Relaxed structures from a DFT study of Cl on O's site in free-standing monolayer SnO

They can include metastable forms and reference structures, such as a clean host or a free molecule. Learned potentials proposed many of the starting structures, and made any amorphous part.

A slab (ClO49Sn50, charge +2, net moment 1 μB), relaxed in r2SCAN+rVV10:
100
Lattice="18.7767 0 0 0 18.7767 0 0 0 18" pbc="T T F"
Sn 13.272 5.653 7.227
Sn 2.138 13.097 7.2
Sn 13.085 1.62 7.33
Sn 16.691 1.638 7.27
Sn 9.555 1.819 7.319
Sn 5.716 1.981 7.33
Sn 5.823 5.591 7.334
Sn 9.635 5.619 7.255
Sn 1.944 9.221 7.261
Sn 9.412 9.456 7.335
Sn 13.095 9.647 7.287
Sn 16.861 9.594 7.295
Sn 17.014 13.17 7.279
Sn 1.877 5.452 7.387
Sn 5.677 9.154 7.359
Sn 5.547 13.139 7.389
Sn 9.168 13.219 7.423
Sn 13.106 13.273 7.381
Sn 9.213 16.841 7.367
Sn 13.119 16.758 7.4
Sn 17.109 16.913 7.446
Sn 1.933 17.02 7.426
Sn 16.938 5.487 7.546
Sn 5.5 17.143 7.454
Sn 1.64 2.078 7.704
O 16.55 3.522 8.134
O 13.241 3.628 8.273
O 13.199 7.687 8.3
O 2.106 11.136 8.265
O 0.294 13.099 8.321
O 2.112 15.063 8.28
O 7.674 1.96 8.419
O 3.638 2.122 8.395
O 3.745 5.531 8.384
O 7.741 5.583 8.413
O 9.578 7.506 8.42
O 14.982 9.661 8.414
O 5.539 11.026 8.422
O 15.128 13.208 8.418
O 5.431 15.189 8.445
O 11.135 16.71 8.409
O 14.931 1.507 8.453
O 9.655 3.746 8.456
O 11.506 5.653 8.477
O 16.849 7.816 8.514
O 3.69 8.999 8.492
O 7.554 9.254 8.522
O 0.139 9.421 8.469
O 11.263 9.567 8.536
O 11.114 13.282 8.458
O 17.144 14.952 8.534
O 15.25 16.856 8.535
O 9.389 18.715 8.495
O 11.365 1.722 8.645
O 5.766 3.789 8.601
O 15.049 5.712 8.555
O 1.572 7.181 8.551
O 9.236 11.346 8.566
O 17.058 11.36 8.566
O 13.087 11.5 8.617
O 7.322 17.043 8.622
O 17.184 0.068 8.709
O 5.595 0.306 8.664
O 5.732 7.301 8.696
O 3.817 13.081 8.72
O 7.218 13.14 8.698
O 9.092 15.036 8.669
O 13.199 15.03 8.729
O 0.215 16.85 8.701
O 3.602 17.28 8.736
O 13.088 18.466 8.678
O 1.593 3.899 8.912
O 1.571 0.512 9.043
O 18.079 5.634 9.391
Sn 15.006 3.621 9.581
Sn 11.482 3.737 9.64
Sn 11.407 7.576 9.606
Sn 18.608 7.644 9.565
Sn 14.939 7.675 9.613
Sn 0.216 11.322 9.587
Sn 0.234 14.872 9.64
Sn 7.544 0.135 9.733
Sn 3.931 3.802 9.739
Sn 7.784 3.764 9.655
Sn 3.816 7.302 9.732
Sn 7.734 7.412 9.694
Sn 3.767 11.096 9.659
Sn 7.389 11.18 9.724
Sn 11.182 11.409 9.724
Sn 15.041 11.42 9.69
Sn 15.172 14.987 9.724
Sn 3.725 15.051 9.734
Sn 11.205 18.593 9.749
Sn 11.131 15.021 9.75
Sn 7.264 15.107 9.789
Sn 15.009 18.61 9.791
Sn 3.711 0.308 9.867
Sn 18.726 18.492 10.15
Sn 0.549 4.524 10.678
Cl 17.979 2.452 10.8

A slab (ClO49Sn50, charge +2, net moment 1 μB), relaxed in r2SCAN+rVV10:
100
Lattice="18.7767 0 0 0 18.7767 0 0 0 18" pbc="T T F"
Sn 2.168 13.064 7.301
Sn 9.581 1.824 7.396
Sn 5.706 5.536 7.43
Sn 9.592 5.598 7.372
Sn 13.225 5.698 7.422
Sn 2.016 9.22 7.412
Sn 16.961 9.506 7.443
Sn 17.006 13.153 7.389
Sn 13.267 1.683 7.475
Sn 5.681 1.94 7.455
Sn 5.671 9.181 7.493
Sn 9.281 9.464 7.506
Sn 5.597 13.193 7.505
Sn 13.168 16.734 7.545
Sn 9.315 16.89 7.488
Sn 1.908 16.991 7.481
Sn 5.529 17.164 7.534
Sn 16.882 5.743 7.592
Sn 13.059 13.227 7.568
Sn 9.132 13.252 7.576
Sn 17.04 16.873 7.636
Sn 1.691 5.527 7.671
Sn 16.89 1.807 7.773
Sn 1.696 2.058 7.783
Sn 13.02 9.687 7.763
O 16.394 3.788 8.2
O 2.113 15.021 8.347
O 0.275 13.065 8.385
O 7.665 1.925 8.494
O 13.273 3.723 8.453
O 7.71 5.535 8.473
O 9.516 7.501 8.54
O 0.139 9.454 8.504
O 5.615 11.126 8.503
O 2.14 11.153 8.462
O 15.092 13.162 8.546
O 3.664 2.048 8.562
O 9.648 3.714 8.559
O 3.685 5.477 8.552
O 13.061 7.785 8.577
O 14.942 9.655 8.581
O 11.064 13.233 8.649
O 5.473 15.265 8.586
O 11.218 16.76 8.625
O 9.48 18.769 8.623
O 11.457 1.775 8.66
O 5.74 3.748 8.711
O 11.457 5.662 8.681
O 14.974 5.909 8.727
O 5.698 7.244 8.75
O 1.778 7.368 8.745
O 3.825 9.115 8.687
O 7.493 9.239 8.743
O 11.15 9.626 8.731
O 17.03 11.338 8.669
O 9.143 11.36 8.726
O 17.111 14.913 8.705
O 15.131 16.744 8.702
O 7.412 17.087 8.651
O 13.176 18.547 8.695
O 5.6 0.248 8.805
O 15.044 1.614 8.782
O 16.865 7.844 8.81
O 3.868 13.122 8.8
O 9.16 15.09 8.788
O 0.233 16.776 8.798
O 3.579 17.257 8.773
O 13.044 11.461 8.908
O 7.247 13.24 8.867
O 13.143 14.938 8.882
O 17.071 18.577 9.039
O 1.532 0.434 9.055
O 1.656 3.787 9.129
O 18.444 5.672 9.138
Sn 7.741 3.733 9.736
Sn 0.24 11.29 9.681
Sn 0.261 14.806 9.732
Sn 7.581 0.141 9.827
Sn 11.456 3.699 9.767
Sn 14.992 3.812 9.754
Sn 7.625 7.333 9.805
Sn 11.255 7.528 9.801
Sn 14.974 7.739 9.842
Sn 3.835 11.143 9.798
Sn 15.148 11.434 9.849
Sn 3.724 15.089 9.812
Sn 11.307 18.677 9.837
Sn 3.901 3.781 9.894
Sn 3.777 7.318 9.862
Sn 18.726 7.759 9.938
Sn 7.324 11.236 9.891
Sn 11.027 11.462 9.933
Sn 15.137 14.922 9.883
Sn 11.129 15.039 9.917
Sn 7.301 15.204 9.905
Sn 3.688 0.251 9.96
Sn 15.019 18.576 9.99
Sn 0.031 18.343 10.286
Cl 17.843 2.318 10.482
Sn 0.432 4.473 10.699

A slab (ClO49Sn50, charge +1), relaxed in r2SCAN+rVV10:
100
Lattice="18.7767 0 0 0 18.7767 0 0 0 18" pbc="T T F"
Sn 2.163 13.049 7.332
Sn 9.579 1.852 7.445
Sn 9.597 5.615 7.411
Sn 13.23 5.751 7.443
Sn 1.979 9.246 7.433
Sn 16.904 9.508 7.431
Sn 16.971 13.177 7.401
Sn 13.266 1.7 7.534
Sn 5.694 1.945 7.484
Sn 5.692 5.545 7.46
Sn 5.673 9.173 7.51
Sn 9.329 9.434 7.512
Sn 13.043 9.637 7.461
Sn 5.613 13.153 7.526
Sn 9.315 16.887 7.523
Sn 1.932 16.963 7.489
Sn 16.854 5.742 7.601
Sn 9.161 13.216 7.583
Sn 13.05 13.228 7.551
Sn 13.138 16.752 7.586
Sn 5.553 17.146 7.559
Sn 1.722 2.026 7.749
Sn 1.66 5.533 7.671
Sn 17.03 16.874 7.673
Sn 16.929 1.811 7.875
O 16.413 3.782 8.276
O 0.263 13.089 8.392
O 2.144 15.004 8.365
O 7.655 1.945 8.544
O 13.284 3.708 8.511
O 7.68 5.542 8.489
O 13.1 7.744 8.53
O 0.104 9.467 8.532
O 14.972 9.629 8.538
O 5.622 11.107 8.531
O 2.112 11.165 8.512
O 15.077 13.196 8.547
O 9.459 0.008 8.647
O 3.681 2.029 8.572
O 9.627 3.74 8.61
O 3.647 5.478 8.586
O 9.51 7.477 8.588
O 17.008 11.364 8.633
O 5.492 15.242 8.599
O 11.431 1.795 8.704
O 5.717 3.757 8.736
O 11.462 5.658 8.678
O 1.761 7.392 8.728
O 3.805 9.13 8.687
O 7.496 9.222 8.745
O 11.167 9.571 8.689
O 9.167 11.329 8.711
O 11.071 13.223 8.651
O 17.102 14.937 8.742
O 11.186 16.772 8.676
O 15.11 16.761 8.717
O 7.42 17.074 8.696
O 5.615 0.239 8.817
O 15.068 1.567 8.8
O 14.977 5.883 8.769
O 5.669 7.251 8.772
O 16.865 7.789 8.768
O 13.059 11.452 8.801
O 3.883 13.099 8.82
O 9.157 15.068 8.785
O 0.264 16.758 8.8
O 3.602 17.244 8.779
O 13.144 18.559 8.76
O 7.263 13.208 8.877
O 13.119 14.959 8.895
O 1.548 0.417 9.041
O 1.643 3.736 9.1
O 18.495 5.653 9.095
O 17.094 18.535 9.106
Sn 0.173 11.304 9.687
Sn 0.255 14.8 9.747
Sn 11.458 3.739 9.797
Sn 7.726 3.759 9.769
Sn 14.985 3.871 9.8
Sn 7.631 7.339 9.823
Sn 11.322 7.594 9.797
Sn 14.933 7.791 9.822
Sn 3.833 11.125 9.818
Sn 15.059 11.391 9.805
Sn 3.745 15.063 9.823
Sn 7.582 0.141 9.855
Sn 3.874 3.772 9.899
Sn 3.746 7.331 9.864
Sn 18.694 7.76 9.919
Sn 7.369 11.201 9.892
Sn 11.128 11.38 9.892
Sn 15.104 14.92 9.9
Sn 11.126 15.009 9.933
Sn 7.32 15.164 9.915
Sn 11.28 18.691 9.878
Sn 3.695 0.241 9.958
Sn 15.012 18.563 10.024
Sn 0.074 18.311 10.297
Cl 17.854 2.286 10.558
Sn 0.443 4.454 10.668

A slab (ClO49Sn50, charge +1), relaxed in r2SCAN+rVV10:
100
Lattice="18.7767 0 0 0 18.7767 0 0 0 18" pbc="T T F"
Sn 2.161 9.499 7.327
Sn 9.579 1.921 7.444
Sn 16.971 9.376 7.399
Sn 16.903 13.042 7.434
Sn 1.981 13.304 7.434
Sn 13.225 16.794 7.447
Sn 9.595 16.932 7.414
Sn 5.69 1.826 7.485
Sn 13.262 2.067 7.531
Sn 1.927 5.581 7.485
Sn 9.316 5.66 7.519
Sn 5.612 9.391 7.52
Sn 13.039 12.911 7.466
Sn 9.325 13.112 7.515
Sn 5.674 13.374 7.51
Sn 5.692 17.005 7.464
Sn 5.549 5.399 7.554
Sn 13.14 5.799 7.581
Sn 9.16 9.329 7.582
Sn 13.049 9.324 7.55
Sn 16.854 16.802 7.603
Sn 17.027 5.675 7.665
Sn 1.663 17.015 7.678
Sn 1.718 1.74 7.762
Sn 16.916 1.96 7.857
O 16.415 18.764 8.274
O 2.138 7.541 8.358
O 0.263 9.461 8.39
O 13.28 0.058 8.512
O 7.654 1.83 8.541
O 15.077 9.356 8.546
O 2.114 11.383 8.506
O 5.621 11.436 8.526
O 14.97 12.92 8.54
O 0.107 13.082 8.533
O 13.096 14.803 8.538
O 7.679 17.009 8.494
O 9.627 0.036 8.61
O 3.676 1.742 8.576
O 9.461 3.765 8.647
O 5.488 7.302 8.594
O 17.009 11.186 8.635
O 9.505 15.07 8.589
O 3.651 17.07 8.593
O 5.717 0.018 8.739
O 11.433 1.977 8.705
O 7.418 5.471 8.687
O 11.19 5.777 8.671
O 15.111 5.789 8.713
O 17.102 7.614 8.734
O 11.069 9.324 8.65
O 9.162 11.215 8.711
O 11.162 12.975 8.692
O 7.493 13.323 8.75
O 3.808 13.417 8.689
O 1.765 15.156 8.733
O 11.456 16.888 8.684
O 15.06 2.196 8.8
O 5.611 3.533 8.817
O 13.146 3.991 8.751
O 3.596 5.302 8.776
O 0.258 5.786 8.795
O 9.157 7.476 8.784
O 3.88 9.445 8.812
O 13.056 11.097 8.805
O 16.866 14.758 8.774
O 5.671 15.297 8.772
O 14.977 16.662 8.768
O 13.121 7.591 8.893
O 7.261 9.333 8.873
O 1.544 3.351 9.05
O 1.647 0.032 9.113
O 17.087 4.006 9.093
O 18.496 16.894 9.096
Sn 0.253 7.746 9.74
Sn 0.175 11.244 9.686
Sn 7.726 0.016 9.77
Sn 11.457 0.032 9.799
Sn 3.74 7.482 9.817
Sn 15.058 11.158 9.807
Sn 3.833 11.418 9.814
Sn 14.932 14.757 9.826
Sn 11.316 14.952 9.802
Sn 7.629 15.207 9.826
Sn 14.986 18.679 9.798
Sn 3.876 -0.001 9.906
Sn 7.58 3.633 9.852
Sn 11.283 3.859 9.875
Sn 7.317 7.379 9.91
Sn 11.127 7.539 9.93
Sn 15.105 7.63 9.895
Sn 11.124 11.166 9.894
Sn 7.365 11.341 9.891
Sn 18.696 14.787 9.923
Sn 3.75 15.215 9.867
Sn 3.693 3.533 9.961
Sn 15.009 3.984 10.017
Sn 0.062 4.233 10.294
Cl 17.849 1.483 10.553
Sn 0.437 18.094 10.673

A slab (ClO49Sn50, net moment 1 μB), relaxed in r2SCAN+rVV10:
100
Lattice="18.7767 0 0 0 18.7767 0 0 0 18" pbc="T T F"
Sn 2.167 12.992 7.179
Sn 16.91 13.068 7.2
Sn 13.336 1.673 7.335
Sn 9.505 1.782 7.293
Sn 9.553 5.5 7.281
Sn 13.255 5.634 7.281
Sn 1.989 9.175 7.28
Sn 16.815 9.502 7.283
Sn 12.959 9.567 7.311
Sn 1.738 1.815 7.355
Sn 17.018 1.8 7.427
Sn 5.483 2.003 7.382
Sn 5.67 5.546 7.422
Sn 5.767 9.145 7.399
Sn 9.401 9.382 7.373
Sn 5.676 13.116 7.367
Sn 9.191 13.289 7.429
Sn 12.993 13.271 7.362
Sn 13.199 16.803 7.38
Sn 17.061 16.808 7.375
Sn 1.944 16.911 7.358
Sn 9.258 16.982 7.38
Sn 5.456 17.145 7.416
Sn 16.89 5.735 7.456
Sn 1.665 5.423 7.861
O 16.53 3.74 8.033
O 0.213 12.986 8.166
O 7.539 1.866 8.32
O 13.058 7.619 8.333
O 0.07 9.466 8.292
O 14.989 13.152 8.34
O 2.102 14.89 8.304
O 13.342 3.631 8.37
O 9.548 7.386 8.403
O 14.826 9.609 8.395
O 2.123 11.12 8.354
O 5.717 11.066 8.436
O 5.521 15.167 8.391
O 11.216 16.858 8.415
O 11.459 1.729 8.462
O 9.578 3.605 8.479
O 7.692 5.491 8.453
O 11.443 5.506 8.485
O 3.846 9.117 8.496
O 16.914 11.315 8.524
O 9.266 11.359 8.489
O 11.057 13.35 8.537
O 17.05 14.821 8.465
O 15.211 16.769 8.496
O 7.297 17.152 8.547
O 9.41 0.016 8.608
O 1.609 0.117 8.642
O 15.167 1.597 8.572
O 3.44 2.186 8.622
O 5.699 3.735 8.634
O 3.781 5.556 8.579
O 15.017 5.824 8.581
O 7.64 9.23 8.63
O 11.171 9.488 8.646
O 12.939 11.472 8.558
O 3.932 13.028 8.61
O 9.131 15.2 8.625
O 0.173 16.627 8.559
O 13.252 18.563 8.604
O 5.402 0.291 8.677
O 5.774 7.322 8.704
O 1.751 7.412 8.66
O 16.792 7.88 8.654
O 7.347 13.21 8.722
O 13.146 15.04 8.688
O 3.624 17.085 8.699
O 17.188 18.602 8.705
O 18.346 5.738 9.055
Sn 0.153 11.256 9.496
Sn 0.191 14.704 9.536
Sn 11.471 3.629 9.614
Sn 7.663 3.659 9.638
Sn 15.125 3.71 9.581
Sn 11.327 7.461 9.637
Sn 3.862 11.088 9.643
Sn 14.943 11.378 9.625
Sn 7.452 0.18 9.706
O 1.765 4.365 9.682
Sn 7.714 7.322 9.718
Sn 14.879 7.718 9.654
Sn 7.48 11.2 9.735
Sn 11.116 11.402 9.731
Sn 15.135 14.916 9.664
Sn 3.77 14.991 9.67
Sn 11.15 15.135 9.741
Sn 7.294 15.196 9.74
Sn 11.335 18.701 9.695
Sn 3.568 0.218 9.82
Sn 3.795 7.387 9.78
Sn 18.641 7.829 9.779
Sn 15.165 18.599 9.769
Sn 3.833 3.83 9.995
Sn 0.053 18.274 9.994
Cl 18.12 2.224 10.398
Sn 0.102 4.655 10.821

A slab (ClO49Sn50, net moment 1 μB), relaxed in r2SCAN+rVV10:
100
Lattice="18.7767 0 0 0 18.7767 0 0 0 18" pbc="T T F"
Sn 2.196 9.432 7.319
Sn 16.861 13.007 7.344
Sn 2.094 13.158 7.316
Sn 16.892 9.378 7.369
Sn 1.917 5.555 7.515
Sn 5.737 9.343 7.526
Sn 12.967 13.017 7.536
Sn 5.729 13.367 7.523
Sn 1.721 17.01 7.53
Sn 5.612 1.821 7.629
Sn 9.578 1.831 7.631
Sn 1.681 1.87 7.644
Sn 5.588 5.349 7.624
Sn 9.394 5.518 7.618
Sn 9.198 9.325 7.618
Sn 12.94 9.375 7.576
Sn 9.305 13.256 7.621
Sn 13.274 16.849 7.638
Sn 16.827 16.8 7.581
Sn 9.545 17.012 7.618
Sn 5.588 17.107 7.577
Sn 13.409 1.955 7.716
Sn 13.128 5.731 7.667
Sn 16.93 5.738 7.691
Sn 17.076 1.918 8.154
O 0.215 9.45 8.293
O 0.142 13.005 8.33
O 2.152 7.571 8.444
O 14.962 9.416 8.507
O 2.144 11.281 8.519
O 5.758 11.377 8.5
O 14.938 12.921 8.49
O 1.915 15.009 8.481
O 16.617 18.698 8.537
O 3.572 1.836 8.623
O 5.598 7.263 8.64
O 16.962 11.185 8.588
O 7.574 17.075 8.624
O 7.603 1.816 8.68
O 7.489 5.382 8.74
O 0.166 5.924 8.678
O 3.991 9.408 8.746
O 9.168 11.293 8.683
O 3.888 13.267 8.655
O 16.888 14.696 8.682
O 13.117 14.848 8.703
O 18.682 16.685 8.741
O 3.559 17.11 8.679
O 13.414 0.01 8.784
O 11.508 1.872 8.805
O 9.515 3.653 8.826
O 13.219 3.891 8.835
O 3.63 5.366 8.804
O 11.244 5.66 8.83
O 15.013 5.843 8.808
O 9.234 7.39 8.763
O 16.98 7.691 8.762
O 11.01 9.362 8.777
O 12.957 11.177 8.821
O 11.113 13.106 8.814
O 7.475 13.39 8.849
O 9.452 15.189 8.803
O 5.588 15.312 8.762
O 11.475 16.941 8.827
O 9.583 0.032 8.894
O 1.477 0.127 8.91
O 5.59 0.063 8.905
O 1.503 3.573 8.919
O 13.031 7.629 8.877
O 7.383 9.288 8.923
O 15.068 16.641 8.913
O 15.183 2.139 9.031
O 5.581 3.546 8.957
O 17.043 4.171 9.169
Sn 0.166 11.233 9.592
Sn 0.21 7.802 9.707
Sn 0.044 14.712 9.704
Sn 3.799 7.471 9.827
Sn 15.016 11.189 9.772
Sn 3.908 11.352 9.781
Sn 3.666 15.152 9.823
Sn 7.578 0.038 9.945
Sn 7.405 7.323 9.934
Sn 15.021 7.706 9.907
Sn 11.072 11.235 9.949
Sn 7.409 11.34 9.91
Sn 15.031 14.708 9.867
Sn 7.505 15.268 9.929
Sn 3.552 0.046 9.986
Sn 11.498 0.026 9.998
Sn 3.613 3.578 9.997
Sn 7.57 3.597 9.974
Sn 11.365 3.755 9.998
Sn 11.124 7.513 9.987
Sn 11.314 15.021 9.957
Sn 15.163 18.601 10.043
Sn 15.052 4.004 10.135
Sn 0.072 4.395 10.296
Sn 0.32 17.931 10.504
Cl 18.056 1.812 10.684

A slab (ClO49Sn50, net moment 1 μB), relaxed in r2SCAN+rVV10:
100
Lattice="18.7767 0 0 0 18.7767 0 0 0 18" pbc="T T F"
Sn 2.088 9.455 7.102
Sn 16.763 9.484 7.102
Sn 2.093 13.108 7.101
Sn 16.767 13.092 7.103
Sn 5.827 9.305 7.345
Sn 5.825 13.255 7.344
Sn 1.873 5.623 7.362
Sn 16.879 5.683 7.37
Sn 12.935 9.37 7.351
Sn 12.933 13.209 7.353
Sn 1.881 16.948 7.36
Sn 16.887 16.885 7.372
Sn 9.437 1.896 7.499
Sn 13.409 1.891 7.549
Sn 5.553 5.467 7.488
Sn 9.418 5.465 7.482
Sn 13.242 5.557 7.483
Sn 9.361 9.263 7.471
Sn 9.355 13.307 7.472
Sn 13.239 17.008 7.486
Sn 5.549 17.106 7.486
Sn 9.408 17.104 7.482
Sn 1.587 1.899 7.596
Sn 5.431 1.902 7.557
Sn 17.122 1.894 7.625
O 0.051 9.528 8.039
O 0.059 13.041 8.039
O 1.993 7.666 8.33
O 14.865 9.498 8.334
O 2.056 11.28 8.344
O 14.867 13.082 8.331
O 2.004 14.902 8.322
O 18.775 5.977 8.392
O 16.832 7.732 8.371
O 3.952 9.432 8.399
O 5.869 11.279 8.386
O 16.827 11.289 8.363
O 3.953 13.128 8.402
O 16.843 14.838 8.378
O 0.009 16.593 8.392
O 9.337 11.285 8.482
O 12.898 11.291 8.479
O 5.63 15.191 8.544
O 7.448 1.9 8.563
O 11.427 1.892 8.579
O 7.468 5.444 8.579
O 11.362 5.498 8.611
O 9.387 7.299 8.648
O 5.634 7.375 8.554
O 13.128 7.494 8.559
O 13.125 15.079 8.57
O 9.375 15.271 8.649
O 7.458 17.128 8.583
O 11.352 17.069 8.607
O 13.354 0.053 8.748
O 3.48 1.902 8.736
O 13.356 3.73 8.742
O 17.126 3.874 8.732
O 3.614 5.573 8.661
O 15.133 5.694 8.678
O 7.564 9.246 8.716
O 11.149 9.297 8.7
O 7.557 13.318 8.717
O 11.143 13.279 8.699
O 15.138 16.872 8.674
O 3.617 17 8.665
O 17.132 18.69 8.734
O 1.567 -0.001 8.761
O 5.469 0.117 8.808
O 9.434 0.123 8.77
O 15.287 1.891 8.835
O 5.472 3.686 8.813
O 9.441 3.669 8.769
O 1.562 3.8 8.763
Sn 0.028 7.852 9.442
Sn 0.052 11.285 9.352
Sn 0.04 14.717 9.442
Sn 14.925 11.29 9.55
Sn 3.906 11.28 9.557
Sn 3.743 14.986 9.648
Sn 3.74 7.581 9.651
Sn 15.042 7.673 9.651
Sn 7.546 11.282 9.74
Sn 15.047 14.899 9.655
Sn 11.384 0.097 9.846
Sn 11.39 3.691 9.845
Sn 7.491 7.335 9.793
Sn 11.281 7.394 9.799
Sn 11.157 11.288 9.757
Sn 7.481 15.232 9.792
Sn 11.272 15.178 9.801
Sn 3.547 0.044 9.914
Sn 7.465 0.124 9.851
Sn 7.471 3.674 9.851
Sn 3.546 3.757 9.915
Sn 15.212 3.812 9.923
Sn 15.214 18.75 9.924
Sn 18.745 4.415 10.048
Sn 18.753 18.155 10.048
Cl 18.568 1.896 10.899

A slab (ClO49Sn50, charge +1), relaxed in HSE06:
100
Lattice="18.8887 0 0 0 18.8887 0 0 0 18" pbc="T T F"
Sn 2.161 9.574 7.34
Sn 9.629 1.93 7.445
Sn 17.083 9.416 7.42
Sn 13.123 12.96 7.45
Sn 1.954 13.399 7.447
Sn 13.294 16.88 7.44
Sn 9.666 17.018 7.405
Sn 5.732 1.813 7.485
Sn 13.294 2.1 7.522
Sn 1.964 5.664 7.471
Sn 9.323 5.701 7.51
Sn 13.119 9.364 7.532
Sn 5.62 9.483 7.508
Sn 16.994 13.1 7.453
Sn 9.388 13.187 7.489
Sn 5.688 13.475 7.491
Sn 5.75 17.094 7.452
Sn 5.575 5.426 7.556
Sn 13.173 5.844 7.558
Sn 9.183 9.398 7.551
Sn 16.925 16.919 7.616
Sn 17.14 5.716 7.671
Sn 1.681 17.111 7.662
Sn 1.732 1.729 7.771
Sn 16.987 1.964 7.858
O 16.428 0.003 8.228
O 2.184 7.602 8.348
O 0.279 9.51 8.415
O 13.333 0.077 8.497
O 7.707 1.813 8.534
O 15.171 9.385 8.532
O 2.116 11.47 8.506
O 5.627 11.547 8.507
O 15.043 12.958 8.539
O 13.177 14.867 8.497
O 7.746 17.091 8.477
O 3.673 17.161 8.539
O 9.696 0.016 8.586
O 3.696 1.713 8.572
O 9.489 3.794 8.621
O 11.201 5.841 8.636
O 5.507 7.358 8.564
O 11.105 9.376 8.595
O 17.113 11.234 8.643
O 0.091 13.164 8.557
O 9.583 15.141 8.568
O 11.473 2 8.721
O 15.128 2.289 8.722
O 13.167 4.047 8.726
O 3.624 5.306 8.749
O 7.434 5.505 8.707
O 15.179 5.837 8.659
O 9.156 7.547 8.745
O 9.2 11.287 8.681
O 11.237 13.025 8.66
O 7.537 13.416 8.693
O 3.801 13.537 8.662
O 1.73 15.281 8.742
O 11.537 16.971 8.672
O 5.761 18.877 8.73
O 5.65 3.524 8.791
O 0.312 5.82 8.797
O 17.224 7.642 8.751
O 7.267 9.425 8.846
O 3.904 9.531 8.816
O 13.127 11.124 8.785
O 16.929 14.816 8.776
O 5.708 15.393 8.763
O 15.038 16.759 8.782
O 13.17 7.637 8.873
O 1.554 3.315 9.071
O 17.193 4.083 9.101
O 18.511 17.001 9.126
O 1.635 18.87 9.094
Sn 0.259 7.778 9.747
Sn 0.169 11.314 9.692
Sn 7.787 18.884 9.747
Sn 11.515 0.029 9.778
Sn 7.611 3.645 9.833
Sn 11.315 3.906 9.849
Sn 3.778 7.564 9.797
Sn 11.179 11.214 9.849
Sn 15.13 11.192 9.79
Sn 7.398 11.43 9.849
Sn 3.845 11.518 9.794
Sn 15 14.82 9.808
Sn 11.394 15.018 9.766
Sn 3.766 15.321 9.838
Sn 7.684 15.281 9.792
Sn 15.031 18.771 9.771
Sn 3.709 3.54 9.935
Sn 7.333 7.452 9.88
Sn 11.152 7.598 9.883
Sn 15.163 7.656 9.866
Sn 18.766 14.895 9.922
Sn 3.904 18.856 9.874
Sn 15.084 4.038 9.967
Sn 0.075 4.251 10.274
Cl 17.91 1.471 10.538
Sn 0.41 18.195 10.66

A slab (ClO49Sn50, net moment 1 μB), relaxed in HSE06:
100
Lattice="18.8887 0 0 0 18.8887 0 0 0 18" pbc="T T F"
Sn 2.21 9.501 7.316
Sn 2.083 13.252 7.326
Sn 17.005 9.422 7.379
Sn 16.967 13.065 7.357
Sn 1.951 5.618 7.508
Sn 5.754 9.436 7.51
Sn 13.051 13.073 7.518
Sn 5.744 13.472 7.513
Sn 5.652 1.821 7.64
Sn 9.641 1.831 7.643
Sn 5.624 5.369 7.628
Sn 9.42 5.558 7.605
Sn 13.159 5.787 7.633
Sn 9.218 9.395 7.584
Sn 13.012 9.426 7.554
Sn 9.354 13.336 7.6
Sn 13.343 16.937 7.635
Sn 16.909 16.899 7.582
Sn 1.709 17.113 7.552
Sn 9.608 17.103 7.619
Sn 5.632 17.2 7.577
Sn 1.695 1.862 7.692
Sn 13.442 1.974 7.708
Sn 17.049 5.792 7.687
Sn 17.132 1.918 8.159
O 0.241 9.495 8.303
O 2.205 7.617 8.405
O 0.139 13.081 8.356
O 15.056 9.452 8.485
O 2.157 11.36 8.511
O 5.773 11.476 8.476
O 15.025 12.965 8.478
O 1.893 15.113 8.487
O 16.62 18.818 8.474
O 3.601 1.832 8.63
O 5.625 7.299 8.617
O 17.074 11.231 8.586
O 3.893 13.372 8.635
O 7.63 17.164 8.615
O 7.661 1.809 8.683
O 7.528 5.407 8.745
O 15.072 5.902 8.734
O 0.211 5.959 8.677
O 9.242 7.459 8.716
O 11.045 9.427 8.714
O 4.02 9.484 8.739
O 9.197 11.371 8.653
O 16.974 14.759 8.681
O 13.199 14.908 8.672
O 3.576 17.204 8.661
O 13.48 0.001 8.774
O 11.568 1.877 8.839
O 9.572 3.674 8.801
O 13.234 3.951 8.784
O 3.652 5.374 8.794
O 11.263 5.732 8.804
O 17.103 7.728 8.769
O 13.03 11.217 8.797
O 11.179 13.162 8.773
O 7.513 13.489 8.811
O 9.521 15.268 8.787
O 5.616 15.413 8.766
O 18.751 16.797 8.757
O 11.555 17.02 8.82
O 5.632 0.048 8.899
O 9.651 0.011 8.89
O 1.498 0.112 8.946
O 13.078 7.692 8.859
O 7.395 9.369 8.894
O 15.144 16.718 8.918
O 15.237 2.233 8.951
O 1.508 3.549 8.952
O 5.625 3.55 8.951
O 17.135 4.272 9.174
Sn 0.173 11.291 9.587
Sn 0.221 7.835 9.699
Sn 15.094 11.229 9.747
Sn 0.021 14.81 9.704
Sn 3.835 7.534 9.797
Sn 3.926 11.443 9.757
Sn 15.109 14.766 9.844
Sn 3.674 15.253 9.809
Sn 7.634 0.022 9.931
Sn 7.433 7.39 9.899
Sn 11.151 7.583 9.94
Sn 15.083 7.737 9.87
Sn 11.124 11.291 9.899
Sn 7.439 11.423 9.871
Sn 11.386 15.084 9.923
Sn 7.554 15.35 9.906
Sn 3.595 0.02 9.972
Sn 11.567 0.01 9.991
Sn 3.638 3.596 9.986
Sn 7.617 3.612 9.959
Sn 11.414 3.805 9.972
Sn 15.223 18.661 10.016
Sn 15.117 4.068 10.073
Sn 0.064 4.407 10.284
Sn 0.337 18.013 10.531
Cl 18.041 1.836 10.684
